Relaxed point defects in CaBaSiO4 (Pnma)

Each is one defect in a periodic cell, named by the atoms that it adds and removes. Nearby atoms may have rearranged, and its site needn't be the most stable one. Unless it was free, the lattice is the bulk crystal's, which may come from another functional.

O in place of one Si atom (Ba16Ca16O65Si15, charge +1, atomic moments summing to 0.8 μB), loosely relaxed in r2SCAN:
112
Lattice="0 -7.3443 -10.1318 0 7.3443 -10.1318 12.1732 -7.3443 0" pbc="T T T"
O 7.81 -4.187 -19.247
Ba 2.706 -1.876 -17.995
Ca 6.089 -3.672 -17.722
Ba 9.477 -5.509 -17.478
O 10.482 -7.84 -16.75
O 0.894 1.836 -16.678
O 0.549 -1.864 -16.529
O 6.934 -5.509 -16.384
O 6.611 -1.85 -16.384
O 4.319 -3.148 -16.214
O 4.339 -0.53 -16.226
Si 5.138 -1.84 -15.63
Ba 3.407 -5.51 -15.456
Ca 0.008 -0.068 -15.182
Ba 8.77 -1.822 -14.906
Si 7.065 -5.509 -14.759
O 7.854 -6.829 -14.178
O 7.854 -4.188 -14.179
O 5.583 -5.508 -14.014
O 11.693 -5.509 -13.958
O 5.287 -1.841 -14.011
O 11.428 -9.157 -13.851
O 1.776 0.519 -13.734
O 1.776 3.15 -13.737
O 1.755 -4.195 -13.625
Si 0.978 1.835 -13.155
Si 0.955 -5.508 -13.047
Ba 2.696 -1.83 -12.945
Ca 6.101 -7.348 -12.667
Ca 6.101 -3.671 -12.665
Ca 6.093 -0.002 -12.654
Ba 9.501 -5.508 -12.395
Si 11.243 -9.15 -12.233
Si 11.242 -1.865 -12.232
O 10.406 -10.442 -11.686
O 10.468 -7.824 -11.656
O 10.467 -3.191 -11.654
O 10.405 -0.573 -11.687
O 0.805 1.837 -11.536
O 0.826 -5.507 -11.406
O 0.531 -1.862 -11.443
O 0.529 5.535 -11.443
O 6.598 -9.174 -11.321
O 6.856 -5.511 -11.31
O 6.597 -1.846 -11.321
O 6.819 1.833 -11.293
O 4.321 -7.854 -11.126
O 4.32 -3.164 -11.122
O 4.325 -0.532 -11.134
Si 5.131 -9.174 -10.556
Si 5.129 -1.843 -10.555
Ba 3.471 -5.509 -10.453
Ba 3.427 1.835 -10.416
Ca 12.075 -11.02 -10.137
Ca 0.032 0.011 -10.137
Ca 12.074 0.006 -10.138
Ca 0.031 3.662 -10.136
Ba 8.762 -9.176 -9.855
Ba 8.761 -1.841 -9.855
O 10.751 -12.852 -9.69
Si 7.043 -5.51 -9.692
Si 7.011 1.834 -9.68
O 7.849 -6.824 -9.118
O 7.848 -4.195 -9.12
O 7.81 0.513 -9.112
O 5.284 -9.171 -8.935
O 5.57 -5.51 -8.917
O 5.283 -1.844 -8.934
O 5.548 1.835 -8.899
O 11.428 -9.181 -8.785
O 11.677 -5.509 -8.801
O 11.427 -1.834 -8.785
O 1.775 0.521 -8.583
O 1.775 3.148 -8.585
O 1.687 -6.685 -8.453
O 1.687 -4.336 -8.456
O 0.955 -5.51 -7.986
Si 0.963 1.835 -8.016
Ba 2.705 -1.799 -7.862
Ca 6.121 -7.35 -7.589
Ca 6.119 -3.669 -7.589
Ca 6.089 -0.002 -7.589
Ba 9.498 -5.507 -7.314
Si 11.251 -9.172 -7.166
Si 11.251 -1.844 -7.167
O 10.482 -10.522 -6.619
O 10.425 -7.879 -6.585
O 10.427 -3.138 -6.584
O 0.548 -1.809 -6.396
O 0.778 1.835 -6.397
O 6.61 -1.826 -6.252
O 6.889 -5.51 -6.226
O 4.338 -3.145 -6.092
O 4.317 -0.527 -6.084
Si 5.136 -1.835 -5.499
Ba 3.503 -5.509 -5.346
Ca 12.163 -7.328 -5.036
Ca 12.164 -3.689 -5.037
Ca 0.008 -3.604 -5.049
Ba 8.77 -1.851 -4.776
Si 7.066 -5.509 -4.604
O 7.852 -6.834 -4.032
O 7.851 -4.184 -4.034
O 5.585 -5.509 -3.851
O 5.286 -1.831 -3.88
O 11.426 -9.204 -3.718
O 11.656 -5.508 -3.663
O 1.753 0.52 -3.49
Ba 2.696 -1.846 -2.815
Ca 6.093 -3.672 -2.522
Ba 9.48 -5.507 -2.122
O 4.325 -3.142 -0.999

Ba in place of one O atom (Ba17Ca16O63Si16, charge +2), loosely relaxed in r2SCAN:
112
Lattice="0 -7.3443 -10.1318 0 7.3443 -10.1318 12.1732 -7.3443 0" pbc="T T T"
O 7.81 -4.191 -19.196
Ba 2.671 -1.881 -18.092
Ca 6.042 -3.681 -17.707
Ba 9.427 -5.509 -17.386
O 10.442 -7.825 -16.676
O 0.541 -1.802 -16.57
O 1.043 1.838 -16.562
O 4.441 -0.364 -16.355
O 6.727 -5.511 -16.349
O 6.615 -1.896 -16.315
O 4.242 -3.028 -16.211
Si 5.098 -1.736 -15.656
Ca 0.048 -3.643 -15.247
Ca 0.034 0.005 -15.197
Ba 3.384 1.837 -14.866
Ba 8.839 -9.137 -14.849
Ba 8.839 -1.88 -14.848
Si 6.96 -5.51 -14.739
O 7.779 -6.823 -14.195
O 7.78 -4.196 -14.198
O 5.179 -1.677 -14.032
O 11.486 -9.192 -13.853
O 5.492 -5.509 -13.936
O 11.572 -5.509 -13.905
O 1.763 -4.215 -13.614
O 1.639 0.52 -13.491
O 1.638 3.151 -13.493
Si 0.86 -5.509 -13.146
Si 0.773 1.836 -12.997
Ba 2.649 -1.833 -12.889
Ca 6.11 -7.374 -12.675
Ca 6.113 -3.646 -12.675
Ca 6.161 -0.001 -12.632
Ba 9.452 -5.509 -12.32
Si 11.258 -9.19 -12.241
Si 11.257 -1.826 -12.24
O 10.437 -10.511 -11.699
O 10.416 -7.887 -11.708
O 10.416 -3.129 -11.705
O 10.435 -0.505 -11.7
O 0.632 -5.509 -11.528
O 6.87 -5.511 -11.352
O 6.619 -1.853 -11.35
O 0.518 -1.845 -11.41
O 0.55 1.836 -11.402
O 0.518 5.519 -11.409
O 6.616 -9.166 -11.348
O 6.927 1.834 -11.288
Ba 3.282 -5.507 -11.212
O 4.345 -7.84 -11.11
O 4.346 -3.177 -11.111
O 4.358 -0.534 -11.096
Si 5.167 -1.856 -10.551
Si 5.165 -9.161 -10.548
Ba 3.362 1.835 -10.423
Ca 12.134 -11.026 -10.126
Ca 12.087 -7.356 -10.09
Ca 12.089 -3.661 -10.089
Ca 12.13 0.01 -10.125
Ba 8.794 -9.229 -9.915
Ba 8.794 -1.788 -9.913
Si 7.022 -5.509 -9.704
Si 7.027 1.834 -9.661
O 7.956 -6.816 -9.19
O 7.955 -4.2 -9.193
O 7.81 0.516 -9.061
O 5.375 -9.121 -8.932
O 5.375 -1.891 -8.935
O 5.53 1.835 -8.938
O 11.346 -9.235 -8.777
O 11.347 -1.784 -8.777
O 11.677 -12.851 -8.718
O 1.836 -6.795 -8.702
O 11.647 -5.509 -8.742
O 1.84 -4.226 -8.707
O 1.748 0.521 -8.638
O 1.748 3.15 -8.641
Si 0.997 -5.508 -8.061
Ba 2.671 -1.795 -7.96
Si 0.965 1.836 -8.041
Ba 4.028 -5.514 -7.846
Ca 6.496 -7.518 -7.578
Ca 6.492 -3.5 -7.582
Ca 6.04 0.005 -7.575
Ba 9.56 -5.507 -7.284
Si 11.216 -9.222 -7.157
Si 11.217 -1.795 -7.156
O 10.425 -7.9 -6.58
O 10.427 -3.116 -6.577
O 10.44 -10.536 -6.543
O 0.54 -1.872 -6.439
O 0.86 1.837 -6.417
O 6.837 -5.509 -6.297
O 4.44 -3.312 -6.226
O 6.614 -1.781 -6.184
O 4.242 -0.647 -6.081
Si 5.097 -1.94 -5.525
Ba 3.424 1.834 -5.405
Ca 0.03 -3.678 -5.064
Ca 0.048 -0.031 -5.116
Si 7.077 -5.508 -4.67
O 7.881 -6.835 -4.138
O 7.88 -4.181 -4.14
O 11.632 -5.509 -3.855
O 5.176 -2.001 -3.901
O 5.663 -5.509 -3.807
O 11.485 -9.17 -3.721
O 1.763 0.54 -3.48
Ba 2.648 -1.841 -2.756
Ca 6.159 -3.674 -2.497
Ba 9.517 -5.508 -2.308
O 4.355 -3.139 -0.958

Ba in place of one O atom (Ba17Ca16O63Si16, charge +4), loosely relaxed in r2SCAN:
112
Lattice="0 -7.3443 -10.1318 0 7.3443 -10.1318 12.1732 -7.3443 0" pbc="T T T"
O 7.809 -4.14 -19.143
Ba 2.618 -2.206 -17.886
Ca 6.054 -3.625 -17.674
Ba 9.305 -5.619 -17.358
O 10.429 -7.87 -16.733
O 0.938 1.653 -16.559
O 0.526 -1.854 -16.489
O 6.58 -1.798 -16.358
O 6.716 -5.494 -16.348
O 4.303 -0.41 -16.334
O 4.268 -3.065 -16.122
Si 5.09 -1.714 -15.643
Ca 12.162 -7.369 -15.15
Ca 0.098 3.753 -14.976
Ba 8.684 -1.757 -14.8
Si 6.942 -5.483 -14.741
O 7.773 -6.793 -14.197
O 7.804 -4.17 -14.248
O 5.276 -1.645 -14.029
O 11.325 -9.227 -13.889
O 5.483 -5.454 -13.914
O 11.649 -5.481 -13.846
O 1.778 -4.27 -13.638
O 1.724 0.518 -13.606
O 1.755 3.146 -13.546
Si 0.938 -5.6 -13.131
Ba 2.704 -1.791 -13.007
Si 0.916 1.819 -13.029
Ca 6.205 -7.41 -12.657
Ca 6.25 -3.48 -12.709
Ca 6.103 0.112 -12.598
Ba 9.479 -5.542 -12.36
Si 11.216 -9.215 -12.268
Si 11.138 -1.872 -12.213
Ba 3.734 -5.364 -11.867
O 10.423 -7.903 -11.678
O 10.329 -0.546 -11.667
O 10.463 -10.537 -11.639
O 10.344 -3.177 -11.625
O 0.549 -1.87 -11.581
O 0.947 -5.667 -11.485
O 0.442 5.496 -11.469
O 0.741 1.829 -11.424
O 6.777 -5.456 -11.331
O 6.652 -1.741 -11.326
O 6.523 -9.078 -11.162
O 4.398 -3.092 -11.186
O 6.854 1.932 -11.24
O 4.341 -0.477 -11.12
O 4.202 -7.729 -10.945
Si 5.175 -1.777 -10.568
Si 5.044 -9.075 -10.427
Ba 3.383 1.849 -10.402
Ca 0.147 -3.741 -10.344
Ca 0.068 -0.058 -10.209
Ca 11.985 -0.011 -10.218
Ca 12.103 -3.715 -10.115
Ba 8.861 -9.182 -9.816
Ba 8.738 -1.817 -9.76
Si 6.999 -5.482 -9.719
Si 6.996 1.903 -9.623
O 7.819 -6.799 -9.172
O 7.806 -4.189 -9.115
O 7.796 0.572 -9.065
O 5.345 -1.828 -8.954
O 11.695 -9.267 -8.895
O 5.516 -5.501 -8.925
O 5.515 1.899 -8.877
O 11.621 -12.981 -8.791
O 5.134 -9.029 -8.803
O 11.592 -5.631 -8.828
O 11.502 -1.793 -8.773
Ba 3.253 -6.3 -8.573
O 1.74 0.455 -8.579
O 1.673 3.042 -8.563
O 1.608 -4.213 -8.506
Si 0.86 1.717 -8.029
Ba 2.773 -1.832 -7.948
Si 0.355 -4.877 -7.687
Ca 6.132 -3.629 -7.558
Ca 6.022 0.004 -7.589
Ca 6.293 -7.328 -7.516
Si 11.537 -9.401 -7.304
Ba 9.505 -5.543 -7.343
Si 11.245 -1.837 -7.163
O 11.391 -11.1 -7.041
O 10.297 -8.548 -6.698
O 10.429 -3.172 -6.662
O 0.64 1.741 -6.412
O 0.669 -1.803 -6.348
O 6.932 -5.441 -6.203
O 6.585 -1.808 -6.234
O 4.34 -3.173 -6.053
O 4.298 -0.54 -6.059
Si 5.116 -1.839 -5.467
Ba 3.35 1.778 -5.53
Ca 12.118 -7.415 -5.06
Ba 3.456 -5.439 -5.055
Ca 12.103 -3.711 -5.04
Ba 8.762 -1.824 -4.82
Si 7.08 -5.416 -4.578
O 7.869 -6.753 -4.027
O 7.871 -4.115 -3.975
O 5.623 -5.414 -3.79
O 5.275 -1.819 -3.838
O 11.292 -9.211 -3.708
O 11.63 -5.572 -3.685
O 1.769 0.47 -3.623
Ba 2.667 -1.843 -2.743
Ca 6.099 -3.592 -2.417
Ba 9.429 -5.481 -2.19
O 4.258 -3.043 -0.884

Ba in place of one O atom (Ba17Ca16O63Si16, charge -2), relaxed in r2SCAN:
112
Lattice="0 -7.3443 -10.1318 0 7.3443 -10.1318 12.1732 -7.3443 0" pbc="T T T"
O 7.897 -4.194 -19.222
Ba 2.734 -1.752 -17.979
Ca 6.123 -3.691 -17.733
Ba 9.505 -5.509 -17.344
O 10.403 -7.887 -16.715
O 0.408 1.833 -16.685
O 0.512 -1.855 -16.608
O 6.866 -5.51 -16.361
O 6.72 -1.929 -16.374
O 4.365 -3.091 -16.22
O 4.583 -0.44 -16.249
Si 5.232 -1.809 -15.644
Ba 3.46 -5.509 -15.527
Ca 0.047 -3.667 -15.241
Ca 0.056 0.008 -15.249
Ba 8.844 -9.137 -14.862
Ba 8.844 -1.88 -14.86
Si 7.032 -5.51 -14.74
Ba 3.354 1.837 -14.363
O 7.826 -6.821 -14.16
O 7.824 -4.197 -14.162
O 5.548 -5.509 -14.005
O 11.403 -5.512 -13.95
O 5.344 -1.811 -14.021
O 11.458 -9.195 -13.887
O 1.82 -4.185 -13.713
O 1.404 0.499 -13.354
O 1.403 3.17 -13.354
Si 1.021 -5.509 -13.15
Si 0.54 1.834 -12.951
Ba 2.683 -1.796 -12.904
Ca 6.073 -7.363 -12.683
Ca 6.073 -3.656 -12.682
Ca 6.14 0.037 -12.692
Si 11.241 -9.168 -12.277
Si 11.243 -1.849 -12.279
Ba 9.398 -5.508 -12.231
O 10.431 -10.496 -11.737
O 10.388 -7.89 -11.716
O 10.39 -3.126 -11.715
O 10.433 -0.52 -11.741
O 0.839 -5.507 -11.533
O 0.509 -1.824 -11.462
O 0.511 5.497 -11.464
O 6.64 -9.198 -11.383
O 6.639 -1.821 -11.382
O 0.203 1.834 -11.378
O 6.743 -5.511 -11.348
O 7.006 1.836 -11.317
O 4.357 -7.916 -11.149
O 4.356 -3.103 -11.148
O 4.385 -0.489 -11.115
Si 5.193 -9.212 -10.573
Ba 3.521 -5.51 -10.562
Si 5.191 -1.806 -10.573
Ba 3.449 1.836 -10.355
Ca 12.138 -11.006 -10.226
Ca 12.109 -7.368 -10.08
Ca 12.112 -3.649 -10.083
Ba 8.765 -9.212 -9.908
Ba 8.768 -1.804 -9.906
Si 6.918 -5.509 -9.695
Si 7.122 1.836 -9.693
O 7.891 -6.816 -9.243
O 7.892 -4.201 -9.247
O 7.894 0.521 -9.089
O 11.436 -12.854 -9.006
O 5.438 -9.228 -8.964
O 5.432 -1.789 -8.964
O 5.63 1.838 -8.968
O 11.306 -9.199 -8.812
O 11.31 -1.819 -8.813
O 11.681 -5.508 -8.726
O 1.556 -6.804 -8.649
O 1.555 -4.215 -8.649
O 1.764 0.498 -8.613
O 1.764 3.172 -8.617
Si 0.662 -5.51 -8.145
Si 0.998 1.836 -8.031
Ba 2.734 -1.923 -7.844
Ca 6.319 -7.456 -7.63
Ca 6.321 -3.56 -7.632
Ca 6.121 0.018 -7.603
Ba 9.517 -5.508 -7.377
Ba 3.564 -5.508 -7.261
Si 11.194 -9.175 -7.187
Si 11.197 -1.843 -7.188
O 10.401 -10.475 -6.58
O 10.424 -7.845 -6.605
O 10.425 -3.172 -6.605
O 0.509 -1.822 -6.476
O 0.884 1.837 -6.407
O 7.033 -5.51 -6.343
O 6.721 -1.744 -6.244
O 4.586 -3.234 -6.118
O 4.365 -0.582 -6.089
Si 5.233 -1.864 -5.513
Ca 0.054 -3.686 -5.118
Ca 0.049 -0.009 -5.109
Si 7.232 -5.509 -4.723
O 8.02 -6.829 -4.143
O 8.022 -4.188 -4.146
O 5.813 -5.508 -3.938
O 5.346 -1.863 -3.89
O 11.459 -9.169 -3.757
O 11.725 -5.51 -3.781
O 1.821 0.511 -3.578
Ba 2.685 -1.88 -2.775
Ca 6.142 -3.711 -2.56
Ba 9.565 -5.508 -2.299
O 4.386 -3.185 -0.981
Ca 12.141 -7.354 -0.097

Ba in place of one O atom (Ba17Ca16O63Si16, charge +3, atomic moments summing to 0.3 μB), loosely relaxed in r2SCAN:
112
Lattice="0 -7.3443 -10.1318 0 7.3443 -10.1318 12.1732 -7.3443 0" pbc="T T T"
O 7.815 -4.176 -19.118
Ba 2.637 -2.133 -18.02
Ca 6.027 -3.635 -17.689
Ba 9.248 -5.647 -17.304
O 10.419 -7.877 -16.734
O 0.862 1.749 -16.562
O 0.537 -1.824 -16.542
O 6.571 -1.787 -16.38
O 6.626 -5.508 -16.341
O 4.295 -0.397 -16.308
O 4.263 -3.05 -16.141
Si 5.088 -1.712 -15.646
Ca 12.162 -7.348 -15.183
Ba 8.686 -1.798 -14.826
Si 6.903 -5.507 -14.74
O 7.787 -6.802 -14.252
O 7.758 -4.184 -14.265
O 5.283 -1.655 -14.03
O 11.345 -9.187 -13.908
O 5.471 -5.51 -13.872
O 11.635 -5.459 -13.866
O 1.791 -4.24 -13.661
O 1.698 0.526 -13.597
O 1.744 3.156 -13.505
Si 0.926 -5.544 -13.144
Ba 2.701 -1.81 -13.003
Si 0.884 1.826 -13.024
Ca 6.244 -7.458 -12.663
Ca 6.184 -3.541 -12.705
Ca 6.166 0.056 -12.575
Ba 9.464 -5.516 -12.379
Si 11.209 -9.173 -12.289
Si 11.156 -1.837 -12.199
O 10.433 -10.49 -11.68
O 10.414 -7.865 -11.694
O 10.338 -3.151 -11.651
Ba 3.66 -5.485 -11.599
O 0.531 -1.841 -11.576
O 10.384 -0.514 -11.614
O 0.837 -5.563 -11.513
O 0.463 5.477 -11.476
O 6.836 -5.459 -11.356
O 0.697 1.825 -11.423
O 6.635 -1.805 -11.312
O 6.676 -9.199 -11.224
O 4.445 -7.836 -11.161
O 4.358 -3.117 -11.191
O 6.923 1.876 -11.234
O 4.352 -0.491 -11.132
Si 5.15 -1.812 -10.572
Si 5.179 -9.161 -10.513
Ba 3.38 1.841 -10.418
Ca 0.077 -3.706 -10.344
Ca 0.036 -0.038 -10.199
Ca 12.087 -3.701 -10.121
Ca 12.135 0.005 -10.139
Ba 8.868 -9.198 -9.798
Ba 8.756 -1.82 -9.77
Si 7.003 -5.494 -9.74
Si 7.012 1.87 -9.612
O 7.821 -6.813 -9.187
O 7.803 -4.205 -9.107
O 5.5 -5.522 -9.001
O 5.296 -1.858 -8.955
O 7.778 0.533 -9.02
O 11.624 -9.223 -8.875
O 5.242 -9.106 -8.889
O 5.513 1.875 -8.904
O 11.492 -12.888 -8.783
O 11.6 -5.611 -8.808
O 11.422 -1.822 -8.791
O 1.746 0.475 -8.607
O 1.681 3.069 -8.611
O 1.459 -4.076 -8.48
Ba 3.159 -6.025 -8.156
Si 0.887 1.749 -8.041
Ba 2.751 -1.8 -7.925
Si 0.225 -4.788 -7.678
Ca 6.237 -7.355 -7.598
Ca 6.112 -3.673 -7.58
Ca 5.985 -0.019 -7.593
Si 11.491 -9.338 -7.28
Ba 9.499 -5.56 -7.338
Si 11.236 -1.84 -7.178
O 11.273 -11.025 -6.982
O 10.297 -8.426 -6.668
O 10.44 -3.176 -6.638
O 0.707 1.765 -6.422
O 0.646 -1.775 -6.347
O 6.577 -1.848 -6.266
O 6.928 -5.508 -6.214
O 4.326 -3.215 -6.056
O 4.292 -0.574 -6.027
Si 5.12 -1.885 -5.474
Ba 3.387 1.806 -5.465
Ca 12.125 -7.377 -5.054
Ca 12.152 -3.677 -5.08
Ba 3.513 -5.432 -4.878
Ca 0.112 -3.552 -4.826
Ba 8.766 -1.851 -4.827
Si 7.134 -5.485 -4.597
O 7.925 -6.807 -4.026
O 7.932 -4.176 -4.031
O 5.319 -1.896 -3.854
O 5.699 -5.478 -3.768
O 11.639 -5.523 -3.75
O 11.293 -9.165 -3.702
O 1.763 0.498 -3.571
Ba 2.704 -1.818 -2.694
Ca 6.195 -3.653 -2.446
Ba 9.504 -5.497 -2.183
O 4.367 -3.129 -0.945

Ba in place of one O atom (Ba17Ca16O63Si16, charge +1, atomic moments summing to 0.5 μB), loosely relaxed in r2SCAN:
112
Lattice="0 -7.3443 -10.1318 0 7.3443 -10.1318 12.1732 -7.3443 0" pbc="T T T"
O 7.824 -4.19 -19.182
Ba 2.68 -1.874 -18.098
Ca 6.048 -3.672 -17.706
Ba 9.422 -5.508 -17.363
O 10.433 -7.838 -16.714
O 0.539 -1.809 -16.586
O 0.934 1.838 -16.596
O 6.734 -5.511 -16.344
O 6.622 -1.888 -16.314
O 4.441 -0.373 -16.326
O 4.257 -3.034 -16.205
Si 5.109 -1.739 -15.647
Ca 0.041 -3.644 -15.245
Ca 0.021 0.018 -15.232
Ba 8.849 -9.129 -14.854
Ba 8.849 -1.889 -14.852
Si 6.96 -5.51 -14.732
Ba 3.487 1.837 -14.659
O 7.776 -6.824 -14.187
O 7.776 -4.195 -14.19
O 5.198 -1.686 -14.022
O 11.468 -9.19 -13.869
O 5.493 -5.51 -13.936
O 11.505 -5.51 -13.938
O 1.765 -4.204 -13.634
O 1.547 0.502 -13.535
O 1.546 3.169 -13.537
Si 0.883 -5.51 -13.153
Si 0.718 1.836 -13.036
Ba 2.654 -1.804 -12.894
Ca 6.1 -7.379 -12.671
Ca 6.102 -3.644 -12.67
Ca 6.153 0.025 -12.618
Si 11.25 -9.177 -12.257
Ba 9.429 -5.507 -12.304
Si 11.252 -1.838 -12.257
O 10.431 -10.492 -11.703
O 10.411 -7.877 -11.714
O 10.413 -3.137 -11.712
O 10.432 -0.523 -11.705
O 0.641 -5.508 -11.54
O 0.515 -1.838 -11.433
O 0.506 1.837 -11.437
O 0.517 5.513 -11.432
O 6.618 -9.17 -11.341
O 6.827 -5.511 -11.325
O 6.622 -1.85 -11.344
O 6.955 1.834 -11.274
O 4.344 -7.848 -11.117
Ba 3.299 -5.509 -11.104
O 4.346 -3.169 -11.116
O 4.357 -0.543 -11.063
Si 5.169 -9.155 -10.536
Si 5.173 -1.862 -10.54
Ba 3.395 1.834 -10.433
Ca 12.123 -11.017 -10.15
Ca 12.101 -7.35 -10.112
Ca 12.105 -3.666 -10.112
Ca 12.121 0.002 -10.15
Ba 8.787 -9.219 -9.9
Ba 8.789 -1.799 -9.902
Si 6.988 -5.51 -9.674
Si 7.045 1.834 -9.649
O 7.944 -6.815 -9.188
O 7.945 -4.204 -9.192
O 7.825 0.515 -9.048
O 5.383 -9.109 -8.921
O 5.386 -1.904 -8.924
O 5.55 1.835 -8.928
O 11.594 -12.853 -8.778
O 11.349 -9.214 -8.799
O 11.664 -5.508 -8.767
O 11.352 -1.805 -8.798
O 1.746 -6.803 -8.708
O 1.747 -4.217 -8.713
O 1.75 0.513 -8.639
O 1.75 3.156 -8.642
Si 0.902 -5.508 -8.091
Ba 2.679 -1.802 -7.969
Si 0.974 1.836 -8.049
Ba 3.888 -5.511 -7.746
Ca 6.47 -7.477 -7.563
Ca 6.47 -3.541 -7.566
Ca 6.047 -0.002 -7.575
Ba 9.585 -5.509 -7.306
Si 11.219 -9.211 -7.179
Si 11.22 -1.807 -7.178
O 10.432 -10.523 -6.579
O 10.432 -7.894 -6.592
O 10.432 -3.123 -6.591
O 0.54 -1.866 -6.456
O 0.856 1.837 -6.425
O 6.994 -5.508 -6.286
O 4.439 -3.302 -6.197
O 6.621 -1.789 -6.183
O 4.257 -0.641 -6.075
Si 5.108 -1.937 -5.517
Ba 3.422 1.836 -5.394
Ca 0.019 -3.691 -5.101
Ca 0.043 -0.031 -5.115
Si 7.224 -5.508 -4.664
O 8.001 -6.84 -4.108
O 8.001 -4.177 -4.109
O 11.646 -5.51 -3.853
O 5.196 -1.99 -3.891
O 5.814 -5.509 -3.844
O 11.471 -9.173 -3.737
O 1.765 0.529 -3.5
Ba 2.652 -1.869 -2.76
Ca 6.15 -3.701 -2.483
Ba 9.556 -5.508 -2.267
O 4.354 -3.13 -0.925

Ba in place of one O atom (Ba17Ca16O63Si16, charge -1, atomic moments summing to 1.2 μB), loosely relaxed in r2SCAN:
112
Lattice="0 -7.3443 -10.1318 0 7.3443 -10.1318 12.1732 -7.3443 0" pbc="T T T"
O 7.878 -4.197 -19.219
Ba 2.711 -1.804 -17.919
Ca 6.108 -3.691 -17.733
Ba 9.479 -5.507 -17.353
O 10.388 -7.858 -16.694
O 0.462 -1.866 -16.633
O 0.701 1.843 -16.602
O 6.831 -5.518 -16.36
O 6.737 -1.94 -16.364
O 4.631 -0.413 -16.321
O 4.381 -3.079 -16.217
Si 5.237 -1.786 -15.654
Ba 3.444 -5.487 -15.521
Ca 0.045 -3.655 -15.241
Ca 0.077 -0.032 -15.215
Ba 8.826 -9.131 -14.851
Ba 8.85 -1.875 -14.837
Si 7.009 -5.508 -14.74
Ba 3.367 1.643 -14.503
O 7.799 -6.822 -14.162
O 7.812 -4.197 -14.173
O 5.527 -5.502 -13.992
O 5.335 -1.747 -14.031
O 11.449 -9.222 -13.869
O 11.42 -5.493 -13.939
O 1.81 -4.204 -13.672
O 1.484 3.137 -13.464
O 1.387 0.477 -13.321
Si 0.981 -5.518 -13.138
Si 0.58 1.849 -12.967
Ba 2.66 -1.801 -12.902
Ca 6.06 -7.369 -12.69
Ca 6.074 -3.634 -12.699
Ca 6.128 0.052 -12.659
Si 11.241 -9.185 -12.258
Si 11.25 -1.831 -12.255
Ba 9.399 -5.503 -12.244
O 10.426 -10.505 -11.703
O 10.394 -7.891 -11.717
O 10.39 -3.113 -11.71
O 10.441 -0.503 -11.716
O 0.78 -5.518 -11.52
O 6.631 -9.195 -11.391
O 6.737 -5.503 -11.35
O 0.501 -1.839 -11.434
O 6.634 -1.817 -11.385
O 0.279 1.904 -11.385
O 0.517 5.507 -11.437
O 6.987 1.842 -11.314
O 4.344 -7.914 -11.158
O 4.366 -3.118 -11.15
O 4.376 -0.503 -11.088
Ba 3.461 -5.511 -10.732
Si 5.18 -9.211 -10.583
Si 5.191 -1.819 -10.57
Ba 3.404 1.837 -10.412
Ca 12.139 -11.017 -10.174
Ca 12.103 -7.339 -10.109
Ca 12.097 -3.626 -10.058
Ba 8.767 -9.22 -9.923
Ba 8.758 -1.799 -9.918
Si 6.917 -5.511 -9.701
Si 7.092 1.837 -9.688
O 7.915 -6.806 -9.261
O 7.878 -4.199 -9.237
O 7.869 0.521 -9.085
O 5.418 -9.219 -8.973
O 5.426 -1.81 -8.958
O 5.597 1.837 -8.969
O 11.545 -12.855 -8.863
O 11.334 -9.198 -8.799
O 11.257 -1.794 -8.81
O 1.682 -6.8 -8.651
O 11.671 -5.498 -8.729
O 1.671 -4.209 -8.662
O 1.755 0.516 -8.628
O 1.762 3.178 -8.606
Si 0.818 -5.505 -8.088
Si 0.988 1.845 -8.033
Ba 2.718 -1.847 -7.946
Ca 6.426 -7.503 -7.637
Ca 6.367 -3.536 -7.623
Ca 6.097 0.017 -7.598
Ba 3.791 -5.521 -7.416
Ba 9.525 -5.512 -7.359
Si 11.218 -9.187 -7.176
Si 11.146 -1.828 -7.185
O 10.426 -10.492 -6.572
O 10.446 -7.861 -6.589
O 10.362 -3.148 -6.601
O 0.54 -1.85 -6.46
O 0.876 1.837 -6.408
O 7.008 -5.499 -6.341
O 4.475 -3.235 -6.154
O 6.658 -1.762 -6.223
O 4.308 -0.582 -6.102
Si 5.156 -1.875 -5.525
Ca 0.022 -3.692 -5.095
Ca 0.058 -0.014 -5.107
Si 7.204 -5.503 -4.718
O 7.993 -6.824 -4.144
O 7.985 -4.18 -4.137
O 5.779 -5.5 -3.933
O 5.26 -1.894 -3.901
O 11.705 -5.514 -3.795
O 11.475 -9.163 -3.735
O 1.806 0.508 -3.545
Ba 2.664 -1.891 -2.776
Ca 6.133 -3.707 -2.556
Ba 9.553 -5.505 -2.308
O 4.381 -3.185 -1.006
Ca 12.144 -7.348 -0.034
